Relaxed point defects in Zn2In2S5 (R3m)

Each is one defect in a periodic cell, named by the atoms that it adds and removes. Nearby atoms may have rearranged, and its site needn't be the most stable one. Unless it was free, the lattice is the bulk crystal's, which may come from another functional.

In in place of one Zn atom (In15S35Zn13, charge -1), loosely relaxed in r2SCAN+rVV10:
63
Lattice="-9.6607 3.3466 0 -1.9321 10.0397 0 -1.9321 -1.1155 -15.1639" pbc="T T T"
Zn -3.793 2.363 -15.14
Zn -6.192 5.728 -15.119
Zn -7.694 8.811 -15.134
In -4.57 9.192 -14.76
S -9.885 7.969 -14.65
S -5.774 1.093 -14.453
S -7.988 4.297 -14.526
S -4.134 4.636 -14.488
S -11.703 11.194 -14.29
S -11.687 5.078 -13.864
S -6.764 7.351 -13.592
In -9.322 7.679 -12.311
In -3.653 4.42 -12.104
In -7.636 4.521 -12.116
In -5.649 1.039 -12.005
In -11.513 11.09 -11.768
S -4.011 8.974 -11.521
S -11.368 8.763 -11.052
S -7.601 2.274 -11.021
S -5.657 5.316 -10.871
S -9.398 5.685 -10.863
S -3.973 2.348 -10.802
S -7.935 9.033 -10.735
In -1.842 1.138 -10.405
In -5.845 7.721 -10.38
S -11.514 11.121 -8.281
S -5.701 1.105 -8.091
S -7.66 4.437 -8.108
S -3.751 4.449 -8.079
S -9.604 7.814 -8.051
S -1.848 1.088 -7.951
S -5.74 7.772 -7.93
Zn -7.66 2.205 -7.524
Zn -5.708 5.374 -7.376
Zn -9.44 5.647 -7.375
Zn -3.651 8.815 -7.382
Zn -11.516 8.935 -7.429
Zn -3.909 2.297 -7.332
Zn -7.793 9.008 -7.337
S -7.652 2.198 -5.109
S -3.749 2.212 -4.972
S -9.638 5.595 -5.033
S -5.745 5.562 -4.989
S -1.908 5.608 -4.996
S -7.653 8.906 -4.978
S -3.832 8.902 -5.048
In -7.715 4.414 -3.745
In -9.636 7.815 -3.689
In -11.523 11.209 -3.719
In -7.668 11.16 -3.72
In -1.812 1.067 -3.623
In -3.81 4.466 -3.646
In -5.749 7.782 -3.624
S -9.543 3.339 -2.276
S -5.76 3.296 -2.272
S -7.738 6.657 -2.27
S -9.649 10.079 -2.295
S -1.886 3.348 -2.23
S -3.853 6.742 -2.194
S -5.704 10.018 -2.232
Zn -9.911 10.21 -0.052
Zn -5.907 3.171 -0.015
Zn -8.011 6.719 -0.029
